Relaxed surfaces of FeSbO4 (P2/c)

Miller indices refer to the conventional cell with roughly a = 4.6 Å, b = 5.6 Å, c = 5.0 Å, beta = 90.3°. A slab's termination, or an adsorbate's site, needn't be the most stable one. Unless it was free, the lattice is the bulk crystal's, which may come from another functional.

A (11-1) slab (16 Fe, 64 O and 16 Sb atoms), relaxed in r2SCAN:
96
Lattice="7.2513 0 0 1.5327 12.3014 0 0 0 25.5139" pbc="T T F"
O 1.615 3.616 7.184
O 6.007 9.766 7.184
O 7.545 5.972 7.515
O 4.685 12.123 7.515
O 0.521 0.907 7.6
O 4.913 7.058 7.6
O 6.114 3.433 8.134
Fe 5.826 5.496 8.095
O 3.255 9.584 8.134
Fe 2.967 11.646 8.095
O 3.849 4.613 8.245
Sb 1.974 5.298 8.187
O 8.241 10.764 8.245
Sb 6.366 11.449 8.187
Sb 0.628 2.58 8.496
Sb 5.02 8.731 8.496
Fe 4.345 2.771 8.754
Fe 1.486 8.922 8.754
O 5.181 0.93 8.967
O 2.322 7.081 8.967
O 2.541 2.051 9.263
O 6.933 8.202 9.263
O 1.154 4.306 9.664
O 5.546 10.457 9.664
O 5.932 5.672 10.085
O 3.073 11.823 10.085
O 7.456 1.849 10.351
O 4.596 8 10.351
O 4.828 3.01 10.601
O 1.968 9.161 10.601
Fe 5.659 1.204 10.962
Sb 2.068 1.275 11.022
Fe 2.799 7.355 10.962
Sb 6.46 7.426 11.022
O 3.266 5.446 11.137
O 7.658 11.597 11.137
O 3.816 0.474 11.371
O 0.957 6.624 11.371
Fe 1.4 4.686 11.576
Sb 5.009 4.705 11.561
Fe 5.792 10.837 11.576
Sb 2.149 10.856 11.561
O 2.241 2.933 12.008
O 6.633 9.084 12.008
O 6.84 4.042 12.196
O 3.98 10.192 12.196
O 1.149 0.269 12.512
O 5.541 6.42 12.512
O 5.851 1.509 13.002
O 2.992 7.659 13.002
O 4.553 3.887 13.318
O 1.693 10.038 13.318
O 1.9 4.995 13.505
O 6.292 11.146 13.505
Fe 2.741 3.243 13.938
Fe 7.133 9.393 13.938
Sb 6.384 3.224 13.953
Sb 3.524 9.375 13.953
O 3.185 1.304 14.143
O 7.577 7.455 14.143
O 0.875 2.482 14.377
O 5.267 8.633 14.377
Sb 4.932 0.503 14.492
Sb 2.073 6.653 14.492
Fe 1.342 0.574 14.552
Fe 5.734 6.725 14.552
O 6.565 4.918 14.913
O 3.705 11.069 14.913
O 3.937 6.08 15.163
O 8.329 12.23 15.163
O 5.46 2.257 15.429
O 2.601 8.407 15.429
O 2.987 3.622 15.85
O 7.379 9.773 15.85
O 1.6 5.877 16.251
O 5.992 12.028 16.251
O 1.819 0.848 16.547
O 6.211 6.999 16.547
Fe 7.047 5.158 16.76
Fe 4.188 11.308 16.76
Sb 3.513 5.348 17.018
Sb 7.905 11.499 17.018
Sb 2.167 2.631 17.327
O 7.543 3.316 17.268
Sb 6.559 8.781 17.327
O 4.684 9.466 17.268
Fe 5.566 2.433 17.419
O 5.278 4.496 17.38
Fe 2.707 8.584 17.419
O 2.419 10.646 17.38
O 6.479 0.871 17.913
O 3.62 7.022 17.913
O 3.848 1.957 17.999
O 8.24 8.108 17.999
O 2.526 4.313 18.33
O 6.918 10.464 18.33

A (010) slab (8 Fe, 32 O and 8 Sb atoms), relaxed in r2SCAN:
48
Lattice="5.0741 0 0 -0.1867 9.2083 0 0 0 24.2204" pbc="T T F"
O 2.29 1.181 7.145
O 0.154 3.423 7.145
O 2.197 5.785 7.145
O 0.06 8.027 7.145
Fe 3.759 2.302 7.602
Fe 3.666 6.906 7.602
Sb 1.268 0 8.301
Sb 1.175 4.604 8.301
O 4.699 1.07 8.724
O 2.819 3.534 8.724
O 4.605 5.675 8.724
O 2.726 8.138 8.724
O 2.134 1.035 9.919
O 0.31 3.569 9.919
O 2.04 5.639 9.919
O 0.217 8.173 9.919
Sb 3.806 0 10.265
Sb 3.712 4.604 10.265
Fe 1.222 2.302 11.21
Fe 1.129 6.906 11.21
O 4.639 1.247 11.49
O 2.879 3.357 11.49
O 4.546 5.851 11.49
O 2.785 7.961 11.49
O 2.102 1.247 12.731
O 0.342 3.357 12.731
O 2.009 5.851 12.731
O 0.248 7.961 12.731
Fe 3.759 2.302 13.01
Fe 3.666 6.906 13.01
Sb 1.268 0 13.955
Sb 1.175 4.604 13.955
O 4.671 1.035 14.301
O 2.847 3.569 14.301
O 4.577 5.639 14.301
O 2.754 8.173 14.301
O 2.162 1.07 15.496
O 0.282 3.534 15.496
O 2.068 5.675 15.496
O 0.189 8.138 15.496
Sb 3.806 0 15.92
Sb 3.712 4.604 15.92
Fe 1.222 2.302 16.618
Fe 1.129 6.906 16.618
O 4.827 1.181 17.075
O 2.691 3.423 17.075
O 4.734 5.785 17.075
O 2.598 8.027 17.075

A (011) slab (12 Fe, 48 O and 12 Sb atoms), relaxed in r2SCAN:
72
Lattice="8.7966 0 0 -4.0827 7.9124 0 0 0 25.3086" pbc="T T F"
O 3.974 1.715 7.196
O -2.465 5.671 7.196
O 7.485 2.153 7.619
O 1.045 6.109 7.619
Fe -1.916 3.916 7.658
Fe 0.441 7.872 7.658
O 1.75 3.34 7.994
O 4.107 7.296 7.994
Sb 3.578 3 8.582
Sb -2.862 6.957 8.582
O 5.423 3.532 8.813
O -1.017 7.488 8.813
O 5.618 0.51 9.106
Sb 7.564 0.909 9.09
O -0.822 4.466 9.106
Sb 1.124 4.865 9.09
O 0.761 0.877 9.508
O 3.118 4.834 9.508
O 3.335 1.914 10.133
O 5.692 5.87 10.133
Fe 4.218 0.132 10.521
Fe 6.575 4.088 10.521
O 7.276 2.218 10.615
O 0.836 6.175 10.615
O 1.058 3.625 10.825
O 3.415 7.582 10.825
Fe 1.642 1.712 11.119
Fe 3.999 5.668 11.119
O 4.925 3.87 11.558
O -1.514 7.826 11.558
O 5.209 1.029 11.983
O -1.231 4.986 11.983
Sb 7.239 1.012 12.274
Sb 0.8 4.968 12.274
O 0.342 1.324 12.512
O 2.699 5.28 12.512
O 2.709 2.339 12.797
O 5.066 6.295 12.797
Sb 4.608 2.651 13.034
Sb -1.832 6.607 13.034
O 6.638 2.633 13.325
O 0.198 6.59 13.325
O 0.482 3.749 13.751
O 2.839 7.705 13.751
Fe 1.408 1.951 14.189
Fe 3.765 5.907 14.189
O 1.992 0.037 14.484
O 4.349 3.994 14.484
O 4.572 1.444 14.694
O -1.868 5.401 14.694
Fe -1.167 3.53 14.788
Fe 1.19 7.487 14.788
O -0.285 1.749 15.175
O 2.072 5.705 15.175
O 2.29 2.785 15.801
O 4.647 6.741 15.801
Sb 4.283 2.754 16.218
O 6.229 3.153 16.203
Sb -2.156 6.71 16.218
O -0.211 7.109 16.203
O 6.424 0.131 16.496
O -0.015 4.087 16.496
Sb 8.269 0.662 16.727
Sb 1.829 4.618 16.727
O 1.301 0.322 17.314
O 3.658 4.279 17.314
O 4.362 1.51 17.69
Fe -1.473 3.703 17.651
O -2.077 5.466 17.69
Fe 0.884 7.66 17.651
O -0.924 1.948 18.112
O 1.433 5.904 18.112

A (110) slab (8 Fe, 32 O and 8 Sb atoms), relaxed in r2SCAN:
48
Lattice="5.0741 0 0 -0.0933 7.2507 0 0 0 27.3912" pbc="T T F"
O 2.766 2.778 7.185
O 4.668 6.456 7.179
O 0.301 1.879 7.82
O 2 5.43 7.796
Fe 1.024 7.22 7.909
Sb 1.257 3.668 7.987
O 2.859 0.49 8.703
O 4.573 4.123 8.714
Fe 3.729 5.99 8.677
Sb 3.709 2.218 8.886
O 0.257 6.791 9.642
O 2.074 3.141 9.671
O 4.55 2.071 10.636
O 2.763 5.688 10.694
Sb 1.11 6.571 11.356
O 2.016 1.079 11.513
Fe 1.117 2.89 11.458
O 0.237 4.709 11.498
O 4.491 7.007 12.34
O 2.808 3.393 12.353
Fe 3.673 1.561 12.453
Sb 3.621 5.154 12.46
O 1.952 6.04 13.133
O 0.249 2.399 13.165
O 4.452 4.968 14.226
O 2.749 1.328 14.258
Sb 1.08 2.213 14.931
Fe 1.028 5.806 14.938
O 1.893 3.974 15.038
O 0.21 0.361 15.051
O 4.464 2.658 15.893
Fe 3.584 4.477 15.934
O 2.685 6.288 15.878
Sb 3.591 0.796 16.035
O 1.938 1.679 16.697
O 0.151 5.297 16.755
O 4.444 0.577 17.75
O 2.627 4.226 17.72
Sb 0.992 5.149 18.505
Fe 0.972 1.377 18.714
O 0.128 3.245 18.677
O 1.842 6.878 18.688
Sb 3.444 3.699 19.404
Fe 3.677 0.147 19.483
O 2.7 1.937 19.596
O 4.4 5.488 19.571
O 0.033 0.912 20.212
O 1.935 4.59 20.206

A (11-1) slab with OH added as an adsorbate (12 Fe, 1 H, 49 O and 12 Sb atoms, net moment 1 μB), relaxed in r2SCAN with the first 36 atoms held:
74
Lattice="7.2513 0 0 1.5327 12.3014 0 0 0 22.5799" pbc="T T F"
O 1.621 3.621 5.937
O 6.013 9.772 5.937
O 0.522 0.906 6.346
O 7.541 5.964 6.28
O 4.914 7.057 6.346
O 4.682 12.115 6.28
Fe 5.819 5.489 6.844
Fe 2.96 11.64 6.844
O 6.115 3.427 6.869
O 3.255 9.578 6.869
O 3.849 4.613 7.001
Sb 1.973 5.298 6.955
O 8.241 10.763 7.001
Sb 6.365 11.449 6.955
Sb 0.628 2.582 7.236
Sb 5.02 8.733 7.236
Fe 4.349 2.771 7.498
Fe 1.489 8.922 7.498
O 5.181 0.927 7.724
O 2.322 7.078 7.724
O 2.546 2.043 8.003
O 6.938 8.194 8.003
O 1.158 4.302 8.432
O 5.55 10.453 8.432
O 5.922 5.644 8.84
O 3.063 11.795 8.84
O 7.467 1.846 9.084
O 4.607 7.997 9.084
O 4.832 3.008 9.338
O 1.973 9.158 9.338
Sb 2.063 1.244 9.739
Fe 5.684 1.215 9.718
Fe 2.824 7.366 9.718
Sb 6.455 7.395 9.739
O 3.254 5.436 9.923
O 7.646 11.587 9.923
O 3.81 0.482 10.134
O 0.95 6.624 10.159
Sb 5.002 4.674 10.333
Sb 2.141 10.832 10.339
Fe 1.364 4.701 10.36
Fe 5.794 10.871 10.37
O 2.225 2.922 10.729
O 6.632 9.048 10.743
O 6.836 4.027 10.984
O 3.996 10.233 10.991
O 1.148 0.287 11.229
O 5.542 6.412 11.244
O 3.042 7.763 11.648
O 5.826 1.548 11.717
O 4.501 3.865 12.067
O 1.672 10.025 12.079
O 6.361 11.132 12.306
O 1.879 4.99 12.367
Fe 2.723 3.165 12.553
Fe 7.088 9.3 12.588
Sb 6.378 3.242 12.809
Sb 3.562 9.494 12.814
O 3.15 1.312 13.041
Sb 2.235 6.775 13.135
O 7.601 7.442 13.11
Fe 1.382 0.54 13.225
O 0.946 2.428 13.181
Fe 5.663 6.538 13.24
O 5.322 8.668 13.211
Sb 5.079 0.514 13.331
O 7.051 0.049 13.682
O 6.526 4.937 13.68
O 3.715 11.24 13.665
O 3.921 6.112 13.803
O 2.587 8.475 14.137
O 5.457 2.252 14.184
H 5.267 11.523 14.818
O 6.131 11.943 14.973

A (11-1) slab (12 Fe, 48 O and 12 Sb atoms), relaxed in r2SCAN with the first 36 atoms held:
72
Lattice="7.2513 0 0 1.5327 12.3014 0 0 0 22.5799" pbc="T T F"
O 1.621 3.621 5.937
O 6.013 9.772 5.937
O 0.522 0.906 6.346
O 7.541 5.964 6.28
O 4.914 7.057 6.346
O 4.682 12.115 6.28
Fe 5.819 5.489 6.844
Fe 2.96 11.64 6.844
O 6.115 3.427 6.869
O 3.255 9.578 6.869
O 3.849 4.613 7.001
Sb 1.973 5.298 6.955
O 8.241 10.763 7.001
Sb 6.365 11.449 6.955
Sb 0.628 2.582 7.236
Sb 5.02 8.733 7.236
Fe 4.349 2.771 7.498
Fe 1.489 8.922 7.498
O 5.181 0.927 7.724
O 2.322 7.078 7.724
O 2.546 2.043 8.003
O 6.938 8.194 8.003
O 1.158 4.302 8.432
O 5.55 10.453 8.432
O 5.922 5.644 8.84
O 3.063 11.795 8.84
O 7.467 1.846 9.084
O 4.607 7.997 9.084
O 4.832 3.008 9.338
O 1.973 9.158 9.338
Sb 2.063 1.244 9.739
Fe 5.684 1.215 9.718
Fe 2.824 7.366 9.718
Sb 6.455 7.395 9.739
O 3.254 5.436 9.923
O 7.646 11.587 9.923
O 3.811 0.481 10.156
O 0.952 6.632 10.157
Sb 5.003 4.673 10.341
Sb 2.144 10.824 10.341
Fe 1.382 4.702 10.363
Fe 5.774 10.853 10.362
O 2.234 2.91 10.742
O 6.625 9.061 10.742
O 6.851 4.071 10.996
O 3.991 10.222 10.996
O 1.143 0.273 11.24
O 5.535 6.424 11.24
O 5.908 1.614 11.648
O 3.048 7.765 11.648
O 4.52 3.874 12.077
O 1.66 10.025 12.077
O 1.884 4.99 12.356
O 6.277 11.142 12.356
Fe 2.717 3.145 12.582
Fe 7.108 9.297 12.582
Sb 6.437 3.335 12.844
Sb 3.577 9.485 12.845
Sb 5.092 0.619 13.125
O 3.217 1.304 13.079
Sb 2.233 6.77 13.125
O 7.608 7.455 13.079
Fe 1.245 0.427 13.236
O 0.95 2.489 13.211
Fe 5.639 6.579 13.235
O 5.342 8.641 13.211
O 6.543 5.011 13.733
O 3.683 11.161 13.734
O 3.917 6.105 13.8
O 8.308 12.255 13.801
O 5.445 2.296 14.143
O 2.584 8.446 14.144

A (11-1) slab (12 Fe, 48 O and 12 Sb atoms), relaxed in HSE06+D4 with the first 36 atoms held:
72
Lattice="7.2513 0 0 1.5327 12.3014 0 0 0 22.5799" pbc="T T F"
O 1.621 3.621 5.937
O 6.013 9.772 5.937
O 0.522 0.906 6.346
O 7.541 5.964 6.28
O 4.914 7.057 6.346
O 4.682 12.115 6.28
Fe 5.819 5.489 6.844
Fe 2.96 11.64 6.844
O 6.115 3.427 6.869
O 3.255 9.578 6.869
O 3.849 4.613 7.001
Sb 1.973 5.298 6.955
O 8.241 10.763 7.001
Sb 6.365 11.449 6.955
Sb 0.628 2.582 7.236
Sb 5.02 8.733 7.236
Fe 4.349 2.771 7.498
Fe 1.489 8.922 7.498
O 5.181 0.927 7.724
O 2.322 7.078 7.724
O 2.546 2.043 8.003
O 6.938 8.194 8.003
O 1.158 4.302 8.432
O 5.55 10.453 8.432
O 5.922 5.644 8.84
O 3.063 11.795 8.84
O 7.467 1.846 9.084
O 4.607 7.997 9.084
O 4.832 3.008 9.338
O 1.973 9.158 9.338
Sb 2.063 1.244 9.739
Fe 5.684 1.215 9.718
Fe 2.824 7.366 9.718
Sb 6.455 7.395 9.739
O 3.254 5.436 9.923
O 7.646 11.587 9.923
O 3.802 0.486 10.146
O 0.943 6.636 10.146
Fe 1.376 4.708 10.348
Sb 4.998 4.675 10.315
Sb 2.138 10.825 10.315
Fe 5.768 10.859 10.348
O 2.227 2.907 10.721
O 6.619 9.058 10.721
O 6.837 4.078 10.973
O 3.978 10.229 10.973
O 1.138 0.27 11.213
O 5.53 6.42 11.213
O 5.911 1.626 11.613
O 3.052 7.776 11.613
O 4.517 3.876 12.037
O 1.657 10.027 12.037
O 1.876 5.004 12.329
O 6.268 11.155 12.329
Fe 2.719 3.15 12.545
Fe 7.111 9.3 12.545
Sb 6.434 3.345 12.803
Sb 3.575 9.496 12.803
O 3.224 1.304 13.031
O 7.616 7.454 13.031
Sb 5.087 0.633 13.062
Sb 2.227 6.783 13.062
Fe 1.221 0.428 13.19
O 0.939 2.502 13.16
Fe 5.613 6.579 13.19
O 5.331 8.653 13.16
O 6.52 5.013 13.684
O 3.661 11.164 13.684
O 3.886 6.122 13.759
O 8.278 12.273 13.759
O 5.434 2.3 14.075
O 2.575 8.451 14.075

A (11-1) slab with OH added as an adsorbate (12 Fe, 1 H, 49 O and 12 Sb atoms, net moment 1 μB), relaxed in HSE06+D4 with the first 36 atoms held:
74
Lattice="7.2513 0 0 1.5327 12.3014 0 0 0 22.5799" pbc="T T F"
O 1.621 3.621 5.937
O 6.013 9.772 5.937
O 0.522 0.906 6.346
O 7.541 5.964 6.28
O 4.914 7.057 6.346
O 4.682 12.115 6.28
Fe 5.819 5.489 6.844
Fe 2.96 11.64 6.844
O 6.115 3.427 6.869
O 3.255 9.578 6.869
O 3.849 4.613 7.001
Sb 1.973 5.298 6.955
O 8.241 10.763 7.001
Sb 6.365 11.449 6.955
Sb 0.628 2.582 7.236
Sb 5.02 8.733 7.236
Fe 4.349 2.771 7.498
Fe 1.489 8.922 7.498
O 5.181 0.927 7.724
O 2.322 7.078 7.724
O 2.546 2.043 8.003
O 6.938 8.194 8.003
O 1.158 4.302 8.432
O 5.55 10.453 8.432
O 5.922 5.644 8.84
O 3.063 11.795 8.84
O 7.467 1.846 9.084
O 4.607 7.997 9.084
O 4.832 3.008 9.338
O 1.973 9.158 9.338
Sb 2.063 1.244 9.739
Fe 5.684 1.215 9.718
Fe 2.824 7.366 9.718
Sb 6.455 7.395 9.739
O 3.254 5.436 9.923
O 7.646 11.587 9.923
O 3.8 0.485 10.121
O 0.94 6.629 10.149
Fe 1.358 4.707 10.348
Sb 4.996 4.675 10.31
Sb 2.136 10.834 10.315
Fe 5.789 10.876 10.354
O 2.216 2.92 10.708
O 6.625 9.045 10.724
O 6.823 4.032 10.961
O 3.984 10.242 10.97
O 1.143 0.284 11.201
O 5.537 6.409 11.217
O 3.045 7.774 11.615
O 5.82 1.555 11.688
O 4.498 3.867 12.03
O 1.672 10.026 12.041
O 1.873 5.005 12.34
O 6.363 11.144 12.278
Fe 2.718 3.171 12.519
Fe 7.088 9.303 12.553
Sb 6.373 3.249 12.767
Sb 3.561 9.508 12.776
O 3.141 1.315 12.995
O 0.932 2.438 13.131
Sb 2.232 6.79 13.077
O 7.61 7.44 13.067
Fe 1.367 0.545 13.18
Fe 5.641 6.534 13.198
O 5.312 8.682 13.161
Sb 5.061 0.53 13.273
O 7.056 0.072 13.628
O 6.506 4.935 13.634
O 3.695 11.246 13.623
O 3.893 6.129 13.767
O 5.449 2.255 14.121
O 2.581 8.481 14.073
H 5.269 11.55 14.776
O 6.137 11.961 14.913
